Relaxed structures from a DFT study of the etch step (*Si)2SiF2 + HF(g) → (*Si)SiF3 + *SiH (HF breaking the Si-Si back bond; once the site has reacted with 1 F2) on Si0.5Ge0.5(100)-(2×1), with one F on each dimer atom

They can include metastable forms, forms that only their symmetry keeps from distorting, and reference structures, such as a clean host or a free molecule. Many lattices were held, and may come from another functional. Learned potentials proposed many of the starting structures, and made any amorphous part.

A slab (10 F, 28 Ge, 16 H and 28 Si atoms), relaxed in r2SCAN+rVV10 with the first 32 atoms held:
82
Lattice="11.0667 0 0 0 11.0667 0 0 0 25" pbc="T T F"
H 3.598 0.842 6.015
H 9.121 0.841 6.005
H 4.704 1.916 6.021
H 10.257 1.954 6.036
H 0.807 3.582 6.037
H 6.372 3.599 6.016
H 1.93 4.685 6.029
H 7.483 4.721 6.046
H 9.133 6.326 6.044
H 3.584 6.371 6
H 4.724 7.489 6.036
H 10.237 7.505 6.044
H 0.831 9.102 6.049
H 6.342 9.119 6.042
H 1.928 10.234 6.016
H 7.467 10.225 6.018
Ge 2.767 0 6.959
Ge 8.3 0 6.959
Si 0 2.767 6.959
Ge 5.533 2.767 6.959
Ge 2.767 5.533 6.959
Si 8.3 5.533 6.959
Si 0 8.3 6.959
Si 5.533 8.3 6.959
Si 1.383 1.383 8.343
Ge 6.917 1.383 8.343
Si 4.15 4.15 8.343
Ge 9.683 4.15 8.343
Si 1.383 6.917 8.343
Si 6.917 6.917 8.343
Ge 4.15 9.683 8.343
Ge 9.683 9.683 8.343
Si 2.733 2.794 9.672
Si 0.048 5.529 9.701
Ge 5.535 5.531 9.739
Ge 2.753 8.277 9.745
Si 8.276 8.29 9.685
Si 5.534 11.055 9.716
Ge 11.063 0.046 9.769
Ge 8.322 2.75 9.791
Ge 4.104 1.373 11.031
Ge 9.683 6.912 11.032
Si 1.373 4.134 11.087
Si 6.933 4.162 11.096
Si 1.397 9.697 11.072
Ge 6.905 9.66 11.118
Si 9.707 1.407 11.222
Ge 4.152 6.921 11.231
Ge 5.526 2.771 12.421
Si 8.288 5.545 12.397
Ge 0.011 8.355 12.442
Si 2.732 11.033 12.418
Si 0.043 2.8 12.523
Ge 2.716 5.463 12.598
Si 5.565 8.316 12.606
Ge 8.302 11.053 12.587
Si 1.419 1.355 13.795
Si 4.163 9.795 13.834
Ge 9.664 4.214 13.872
Si 6.956 6.845 13.85
Si 9.708 9.644 13.909
Ge 6.845 1.397 13.966
Ge 4.212 4.114 13.991
Ge 1.262 6.903 13.959
Si 11.04 0.067 15.115
Ge 3.254 2.182 15.127
Ge 7.76 3.333 15.12
Si 6.054 5.104 15.147
Ge 8.779 7.775 15.101
Ge 2.938 8.206 15.145
Si 5.014 0.454 15.167
Si 10.505 6.016 15.196
F 4.197 6.962 15.322
F 10.08 1.068 15.897
F 0.849 10.34 16.18
F 2.711 2.548 16.748
F 5.845 5.414 16.692
F 10.866 5.612 16.692
F 8.275 8.236 16.71
F 5.363 11.064 16.652
F 8.174 3.013 16.786
F 2.693 8.557 16.814

A slab (11 F, 28 Ge, 17 H and 28 Si atoms), relaxed in r2SCAN+rVV10 with the first 32 atoms held:
84
Lattice="11.0667 0 0 0 11.0667 0 0 0 25" pbc="T T F"
H 3.598 0.842 6.015
H 9.121 0.841 6.005
H 4.704 1.916 6.021
H 10.257 1.954 6.036
H 0.807 3.582 6.037
H 6.372 3.599 6.016
H 1.93 4.685 6.029
H 7.483 4.721 6.046
H 9.133 6.326 6.044
H 3.584 6.371 6
H 4.724 7.489 6.036
H 10.237 7.505 6.044
H 0.831 9.102 6.049
H 6.342 9.119 6.042
H 1.928 10.234 6.016
H 7.467 10.225 6.018
Ge 2.767 0 6.959
Ge 8.3 0 6.959
Si 0 2.767 6.959
Ge 5.533 2.767 6.959
Ge 2.767 5.533 6.959
Si 8.3 5.533 6.959
Si 0 8.3 6.959
Si 5.533 8.3 6.959
Si 1.383 1.383 8.343
Ge 6.917 1.383 8.343
Si 4.15 4.15 8.343
Ge 9.683 4.15 8.343
Si 1.383 6.917 8.343
Si 6.917 6.917 8.343
Ge 4.15 9.683 8.343
Ge 9.683 9.683 8.343
Si 2.73 2.795 9.674
Si 0.048 5.527 9.704
Ge 5.537 5.526 9.738
Ge 2.755 8.273 9.743
Si 8.278 8.288 9.685
Si 5.533 11.055 9.715
Ge 0 0.045 9.77
Ge 8.328 2.749 9.791
Ge 4.101 1.371 11.031
Ge 9.681 6.907 11.035
Si 1.369 4.131 11.096
Si 6.939 4.162 11.095
Si 1.399 9.69 11.069
Ge 6.907 9.661 11.114
Si 9.722 1.419 11.225
Ge 4.148 6.912 11.229
Ge 5.53 2.768 12.415
Si 8.289 5.542 12.408
Ge 0.017 8.346 12.44
Si 2.729 11.028 12.416
Si 0.046 2.811 12.551
Ge 2.705 5.463 12.608
Si 5.563 8.309 12.592
Ge 8.312 11.063 12.568
Si 1.43 1.35 13.809
Si 6.948 6.85 13.845
Si 4.167 9.781 13.818
Ge 9.671 4.236 13.905
Si 9.713 9.655 13.884
Ge 6.866 1.401 13.953
Ge 4.222 4.118 13.987
Ge 1.249 6.898 13.981
Si 11.028 0.07 15.12
Si 5.061 0.418 15.147
Ge 3.319 2.14 15.078
Ge 7.766 3.334 15.128
Si 6.061 5.105 15.149
Ge 8.763 7.809 15.078
Ge 2.936 8.209 15.143
Si 10.474 6.06 15.235
F 4.184 6.958 15.339
F 10.036 1.061 15.875
F 0.722 3.535 15.908
F 0.805 10.355 16.219
H 1.404 3.23 16.497
F 5.394 11.039 16.639
F 5.838 5.412 16.694
F 8.253 8.294 16.68
F 2.792 2.497 16.762
F 8.14 2.989 16.798
F 10.748 5.836 16.785
F 2.703 8.598 16.807

A slab (11 F, 28 Ge, 17 H and 28 Si atoms), relaxed in r2SCAN+rVV10 with the first 32 atoms held:
84
Lattice="11.0667 0 0 0 11.0667 0 0 0 25" pbc="T T F"
H 3.598 0.842 6.015
H 9.121 0.841 6.005
H 4.704 1.916 6.021
H 10.257 1.954 6.036
H 0.807 3.582 6.037
H 6.372 3.599 6.016
H 1.93 4.685 6.029
H 7.483 4.721 6.046
H 9.133 6.326 6.044
H 3.584 6.371 6
H 4.724 7.489 6.036
H 10.237 7.505 6.044
H 0.831 9.102 6.049
H 6.342 9.119 6.042
H 1.928 10.234 6.016
H 7.467 10.225 6.018
Ge 2.767 0 6.959
Ge 8.3 0 6.959
Si 0 2.767 6.959
Ge 5.533 2.767 6.959
Ge 2.767 5.533 6.959
Si 8.3 5.533 6.959
Si 0 8.3 6.959
Si 5.533 8.3 6.959
Si 1.383 1.383 8.343
Ge 6.917 1.383 8.343
Si 4.15 4.15 8.343
Ge 9.683 4.15 8.343
Si 1.383 6.917 8.343
Si 6.917 6.917 8.343
Ge 4.15 9.683 8.343
Ge 9.683 9.683 8.343
Si 2.734 2.793 9.671
Si 0.047 5.531 9.702
Ge 5.538 5.528 9.738
Ge 2.753 8.276 9.743
Si 8.275 8.292 9.686
Si 5.534 11.056 9.716
Ge 11.06 0.047 9.769
Ge 8.322 2.748 9.792
Ge 4.111 1.379 11.033
Ge 9.686 6.921 11.036
Si 1.37 4.13 11.085
Si 6.933 4.158 11.098
Si 1.399 9.699 11.067
Ge 6.909 9.666 11.121
Si 9.699 1.4 11.227
Ge 4.155 6.921 11.225
Ge 5.535 2.766 12.434
Si 8.293 5.542 12.394
Ge 0.011 8.372 12.449
Si 2.74 11.03 12.408
Si 0.044 2.789 12.518
Ge 2.719 5.462 12.586
Si 5.567 8.319 12.602
Ge 8.294 11.054 12.608
Si 1.427 1.342 13.784
Si 6.949 6.837 13.843
Si 4.168 9.799 13.829
Ge 9.662 4.197 13.866
Ge 1.271 6.903 13.942
Si 9.712 9.658 13.933
Ge 6.837 1.389 13.999
Ge 4.211 4.122 13.987
Si 11.003 0.136 15.134
Ge 3.245 2.191 15.114
Ge 7.76 3.332 15.134
Si 6.055 5.1 15.15
Ge 8.807 7.737 15.054
Ge 2.929 8.218 15.131
Si 4.99 0.457 15.187
Si 10.528 5.989 15.181
F 4.187 6.998 15.412
F 10.057 1.261 15.748
F 7.904 10.593 16.175
F 0.698 10.493 16.331
H 7.951 9.757 16.622
F 5.214 0.006 16.696
F 2.683 2.563 16.727
F 5.854 5.424 16.694
F 10.876 5.609 16.686
F 8.289 8.188 16.715
F 8.175 3.069 16.808
F 2.585 8.647 16.766

A slab (11 F, 28 Ge, 17 H and 28 Si atoms), relaxed in r2SCAN+rVV10 with the first 32 atoms held:
84
Lattice="11.0667 0 0 0 11.0667 0 0 0 25" pbc="T T F"
H 3.598 0.842 6.015
H 9.121 0.841 6.005
H 4.704 1.916 6.021
H 10.257 1.954 6.036
H 0.807 3.582 6.037
H 6.372 3.599 6.016
H 1.93 4.685 6.029
H 7.483 4.721 6.046
H 9.133 6.326 6.044
H 3.584 6.371 6
H 4.724 7.489 6.036
H 10.237 7.505 6.044
H 0.831 9.102 6.049
H 6.342 9.119 6.042
H 1.928 10.234 6.016
H 7.467 10.225 6.018
Ge 2.767 0 6.959
Ge 8.3 0 6.959
Si 0 2.767 6.959
Ge 5.533 2.767 6.959
Ge 2.767 5.533 6.959
Si 8.3 5.533 6.959
Si 0 8.3 6.959
Si 5.533 8.3 6.959
Si 1.383 1.383 8.343
Ge 6.917 1.383 8.343
Si 4.15 4.15 8.343
Ge 9.683 4.15 8.343
Si 1.383 6.917 8.343
Si 6.917 6.917 8.343
Ge 4.15 9.683 8.343
Ge 9.683 9.683 8.343
Si 2.739 2.79 9.677
Si 0.055 5.52 9.7
Ge 5.529 5.532 9.735
Ge 2.754 8.281 9.749
Si 8.276 8.295 9.68
Si 5.527 11.057 9.721
Ge 11.065 0.044 9.77
Ge 8.322 2.751 9.787
Ge 9.692 6.917 11.01
Ge 4.098 1.367 11.055
Si 1.384 4.128 11.095
Si 6.93 4.164 11.084
Si 1.407 9.707 11.081
Ge 6.9 9.658 11.117
Si 9.715 1.416 11.217
Ge 4.149 6.919 11.233
Ge 5.54 2.77 12.425
Si 8.279 5.569 12.361
Ge 0.033 8.334 12.428
Si 0.048 2.802 12.532
Si 2.708 11.047 12.465
Ge 2.725 5.458 12.613
Si 5.556 8.316 12.607
Ge 8.306 11.06 12.567
Ge 9.678 4.264 13.814
Si 6.949 6.84 13.837
Si 1.38 1.368 13.869
Si 9.703 9.626 13.851
Si 4.161 9.788 13.85
Ge 6.862 1.388 13.97
Ge 4.222 4.096 14.002
Ge 1.278 6.901 13.984
Ge 7.814 3.344 15.06
Ge 8.769 7.79 15.064
Si 0.019 10.986 15.126
Si 5.024 0.45 15.168
Ge 3.261 2.173 15.155
Si 6.069 5.094 15.154
Si 10.485 6.047 15.191
Ge 2.974 8.18 15.185
F 4.236 6.919 15.264
F 1.051 10.057 15.928
F 0.02 3.071 16.124
F 10.159 0.619 16.209
H 10.252 2.948 16.549
F 5.383 0.002 16.655
F 8.52 3.004 16.67
F 5.885 5.406 16.702
F 10.762 5.729 16.725
F 8.278 8.277 16.671
F 2.865 2.526 16.816
F 2.835 8.435 16.882

A slab (11 F, 28 Ge, 17 H and 28 Si atoms), relaxed in r2SCAN+rVV10 with the first 32 atoms held:
84
Lattice="11.0667 0 0 0 11.0667 0 0 0 25" pbc="T T F"
H 3.598 0.842 6.015
H 9.121 0.841 6.005
H 4.704 1.916 6.021
H 10.257 1.954 6.036
H 0.807 3.582 6.037
H 6.372 3.599 6.016
H 1.93 4.685 6.029
H 7.483 4.721 6.046
H 9.133 6.326 6.044
H 3.584 6.371 6
H 4.724 7.489 6.036
H 10.237 7.505 6.044
H 0.831 9.102 6.049
H 6.342 9.119 6.042
H 1.928 10.234 6.016
H 7.467 10.225 6.018
Ge 2.767 0 6.959
Ge 8.3 0 6.959
Si 0 2.767 6.959
Ge 5.533 2.767 6.959
Ge 2.767 5.533 6.959
Si 8.3 5.533 6.959
Si 0 8.3 6.959
Si 5.533 8.3 6.959
Si 1.383 1.383 8.343
Ge 6.917 1.383 8.343
Si 4.15 4.15 8.343
Ge 9.683 4.15 8.343
Si 1.383 6.917 8.343
Si 6.917 6.917 8.343
Ge 4.15 9.683 8.343
Ge 9.683 9.683 8.343
Si 2.73 2.795 9.674
Si 0.047 5.527 9.703
Ge 5.536 5.528 9.739
Ge 2.754 8.276 9.743
Si 8.277 8.288 9.684
Si 5.532 11.056 9.716
Ge 11.064 0.047 9.77
Ge 8.325 2.751 9.791
Ge 4.099 1.372 11.034
Ge 9.68 6.908 11.033
Si 1.369 4.132 11.093
Si 6.939 4.164 11.096
Si 1.398 9.694 11.068
Ge 6.909 9.663 11.115
Si 9.719 1.421 11.225
Ge 4.148 6.917 11.228
Ge 5.531 2.769 12.414
Si 8.288 5.544 12.409
Ge 0.018 8.345 12.436
Si 2.721 11.034 12.421
Si 0.045 2.813 12.549
Ge 2.707 5.465 12.602
Si 5.563 8.313 12.593
Ge 8.315 11.061 12.574
Si 1.421 1.357 13.817
Si 6.948 6.854 13.847
Si 4.165 9.787 13.816
Ge 9.671 4.235 13.904
Si 9.72 9.649 13.886
Ge 6.866 1.403 13.955
Ge 4.224 4.125 13.983
Ge 1.254 6.899 13.975
Si 10.997 0.093 15.124
Si 5.055 0.424 15.146
Ge 3.314 2.152 15.078
Ge 7.765 3.337 15.129
Si 6.061 5.108 15.149
Ge 8.767 7.805 15.08
Ge 2.932 8.219 15.14
Si 10.483 6.056 15.23
F 4.18 6.977 15.378
F 9.95 1.081 15.805
F 0.618 3.409 15.979
F 0.744 10.438 16.282
H 1.348 3.162 16.535
F 5.388 11.04 16.636
F 5.838 5.411 16.694
F 8.263 8.288 16.684
F 2.794 2.518 16.76
F 8.129 3.002 16.803
F 10.777 5.822 16.775
F 2.654 8.642 16.789

A slab (11 F, 28 Ge, 17 H and 28 Si atoms), relaxed in r2SCAN+rVV10 with the first 32 atoms held:
84
Lattice="11.0667 0 0 0 11.0667 0 0 0 25" pbc="T T F"
H 3.598 0.842 6.015
H 9.121 0.841 6.005
H 4.704 1.916 6.021
H 10.257 1.954 6.036
H 0.807 3.582 6.037
H 6.372 3.599 6.016
H 1.93 4.685 6.029
H 7.483 4.721 6.046
H 9.133 6.326 6.044
H 3.584 6.371 6
H 4.724 7.489 6.036
H 10.237 7.505 6.044
H 0.831 9.102 6.049
H 6.342 9.119 6.042
H 1.928 10.234 6.016
H 7.467 10.225 6.018
Ge 2.767 0 6.959
Ge 8.3 0 6.959
Si 0 2.767 6.959
Ge 5.533 2.767 6.959
Ge 2.767 5.533 6.959
Si 8.3 5.533 6.959
Si 0 8.3 6.959
Si 5.533 8.3 6.959
Si 1.383 1.383 8.343
Ge 6.917 1.383 8.343
Si 4.15 4.15 8.343
Ge 9.683 4.15 8.343
Si 1.383 6.917 8.343
Si 6.917 6.917 8.343
Ge 4.15 9.683 8.343
Ge 9.683 9.683 8.343
Si 2.725 2.804 9.663
Si 0.038 5.543 9.728
Ge 5.539 5.525 9.731
Ge 2.743 8.274 9.748
Si 8.283 8.289 9.687
Si 5.549 11.053 9.7
Ge 11.063 0.042 9.769
Ge 8.327 2.738 9.796
Ge 4.148 1.409 10.981
Si 1.35 4.108 11.102
Si 6.947 4.169 11.088
Ge 9.694 6.964 11.085
Si 1.411 9.718 11.081
Ge 6.908 9.653 11.109
Si 9.697 1.379 11.234
Ge 4.144 6.903 11.216
Si 2.815 11.062 12.34
Ge 5.527 2.797 12.417
Si 8.291 5.542 12.403
Si 0.032 2.746 12.549
Ge 0.035 8.429 12.528
Ge 2.699 5.452 12.588
Si 5.567 8.292 12.577
Ge 8.282 11.034 12.607
Si 1.486 1.299 13.746
Si 6.889 6.786 13.843
Si 4.188 9.787 13.771
Ge 9.656 4.186 13.871
Ge 6.817 1.4 13.957
Ge 4.16 4.084 14.001
Ge 1.271 6.89 13.963
Si 9.617 9.624 14.014
H 0.765 0.223 14.474
Ge 3.241 2.132 15.135
Ge 7.736 3.33 15.12
Ge 8.714 7.674 15.073
Ge 2.831 8.346 15.092
Si 5.007 0.422 15.159
Si 5.996 5.066 15.154
Si 10.498 5.988 15.18
F 10.138 1.389 15.68
F 3.976 7.309 15.922
Si 9.764 10.933 15.951
F 2.052 9.27 16.343
F 8.257 10.982 16.427
F 5.335 11.008 16.639
F 2.699 2.519 16.749
F 5.77 5.42 16.685
F 10.848 5.607 16.684
F 8.3 8.114 16.718
F 8.131 3.017 16.793
F 10.67 10.408 17.113

A slab (11 F, 28 Ge, 17 H and 28 Si atoms), relaxed in r2SCAN+rVV10 with the first 32 atoms held:
84
Lattice="11.0667 0 0 0 11.0667 0 0 0 25" pbc="T T F"
H 3.598 0.842 6.015
H 9.121 0.841 6.005
H 4.704 1.916 6.021
H 10.257 1.954 6.036
H 0.807 3.582 6.037
H 6.372 3.599 6.016
H 1.93 4.685 6.029
H 7.483 4.721 6.046
H 9.133 6.326 6.044
H 3.584 6.371 6
H 4.724 7.489 6.036
H 10.237 7.505 6.044
H 0.831 9.102 6.049
H 6.342 9.119 6.042
H 1.928 10.234 6.016
H 7.467 10.225 6.018
Ge 2.767 0 6.959
Ge 8.3 0 6.959
Si 0 2.767 6.959
Ge 5.533 2.767 6.959
Ge 2.767 5.533 6.959
Si 8.3 5.533 6.959
Si 0 8.3 6.959
Si 5.533 8.3 6.959
Si 1.383 1.383 8.343
Ge 6.917 1.383 8.343
Si 4.15 4.15 8.343
Ge 9.683 4.15 8.343
Si 1.383 6.917 8.343
Si 6.917 6.917 8.343
Ge 4.15 9.683 8.343
Ge 9.683 9.683 8.343
Si 2.733 2.788 9.673
Si 0.05 5.516 9.686
Ge 5.54 5.525 9.73
Ge 2.755 8.284 9.746
Si 8.268 8.297 9.678
Si 5.522 11.062 9.743
Ge 0.001 0.044 9.77
Ge 8.334 2.743 9.795
Ge 9.651 6.871 10.985
Ge 4.05 1.358 11.08
Si 1.383 4.137 11.077
Si 6.925 4.144 11.086
Si 1.377 9.68 11.081
Ge 6.94 9.685 11.139
Si 9.738 1.417 11.234
Ge 4.168 6.929 11.213
Ge 5.525 2.763 12.421
Si 8.259 5.541 12.388
Ge 11.05 8.273 12.371
Si 0.063 2.827 12.536
Si 2.659 11.008 12.496
Ge 8.368 0 12.626
Ge 2.737 5.465 12.572
Si 5.573 8.329 12.59
Si 6.96 6.875 13.849
Si 4.171 9.782 13.828
Si 1.437 1.439 13.89
Ge 9.656 4.239 13.859
Ge 1.262 6.876 13.91
Si 9.757 9.559 13.868
Ge 6.87 1.404 13.961
Ge 4.261 4.176 13.982
H 10.831 10.17 14.692
Si 5.047 0.448 15.145
Ge 3.366 2.232 15.09
Ge 7.76 3.354 15.116
Ge 8.792 7.769 15.094
Ge 2.817 8.295 15.099
Si 6.082 5.146 15.157
Si 10.514 6.022 15.191
F 9.654 0.999 15.59
Si 0.128 1.324 15.831
F 3.939 7.181 15.862
F 0.123 2.838 16.288
F 2.044 9.126 16.413
F 5.367 0.005 16.64
F 2.862 2.499 16.749
F 5.843 5.469 16.693
F 10.88 5.657 16.693
F 8.272 8.249 16.691
F 8.174 3.053 16.787
F 0.626 0.405 16.993

A slab (11 F, 28 Ge, 17 H and 28 Si atoms), relaxed in r2SCAN+rVV10 with the first 32 atoms held:
84
Lattice="11.0667 0 0 0 11.0667 0 0 0 25" pbc="T T F"
H 3.598 0.842 6.015
H 9.121 0.841 6.006
H 4.704 1.916 6.021
H 10.257 1.954 6.036
H 0.807 3.582 6.037
H 6.372 3.599 6.017
H 1.93 4.685 6.029
H 7.483 4.721 6.046
H 9.133 6.326 6.044
H 3.584 6.371 6
H 4.724 7.488 6.036
H 10.237 7.505 6.044
H 0.831 9.102 6.049
H 6.342 9.119 6.042
H 1.928 10.234 6.017
H 7.467 10.225 6.018
Ge 2.767 0 6.959
Ge 8.3 0 6.959
Si 0 2.767 6.959
Ge 5.533 2.767 6.959
Ge 2.767 5.533 6.959
Si 8.3 5.533 6.959
Si 0 8.3 6.959
Si 5.533 8.3 6.959
Si 1.383 1.383 8.343
Ge 6.917 1.383 8.343
Si 4.15 4.15 8.343
Ge 9.683 4.15 8.343
Si 1.383 6.917 8.343
Si 6.917 6.917 8.343
Ge 4.15 9.683 8.343
Ge 9.683 9.683 8.343
Si 2.725 2.804 9.663
Si 0.038 5.542 9.728
Ge 5.54 5.525 9.732
Ge 2.744 8.274 9.749
Si 8.282 8.288 9.687
Si 5.549 11.052 9.701
Ge 11.062 0.042 9.769
Ge 8.327 2.739 9.796
Ge 4.15 1.41 10.981
Si 1.349 4.107 11.104
Si 6.948 4.169 11.09
Ge 9.692 6.963 11.085
Ge 6.904 9.65 11.11
Si 1.41 9.717 11.08
Si 9.697 1.378 11.234
Ge 4.144 6.903 11.217
Si 2.815 11.063 12.339
Ge 5.528 2.798 12.42
Si 8.291 5.542 12.408
Ge 0.032 8.429 12.525
Si 0.031 2.745 12.553
Ge 2.699 5.451 12.588
Si 5.564 8.291 12.583
Ge 8.278 11.033 12.604
Si 1.488 1.299 13.747
Si 4.187 9.793 13.772
Ge 9.656 4.185 13.879
Si 6.887 6.785 13.851
Ge 6.819 1.399 13.959
Ge 4.161 4.086 14.002
Ge 1.266 6.891 13.958
Si 9.611 9.62 14.009
H 0.774 0.22 14.48
Ge 3.243 2.133 15.134
Ge 7.733 3.329 15.126
Ge 8.715 7.671 15.078
Ge 2.844 8.331 15.084
Si 5.01 0.423 15.163
Si 5.994 5.065 15.162
Si 10.501 5.988 15.186
F 10.134 1.392 15.667
F 4.023 7.25 15.814
Si 9.777 10.932 15.941
F 2.133 9.184 16.419
F 8.28 10.973 16.448
F 5.34 11.008 16.642
F 2.703 2.519 16.749
F 5.776 5.408 16.698
F 10.858 5.61 16.689
F 8.312 8.114 16.726
F 8.13 3.012 16.798
F 10.714 10.411 17.08
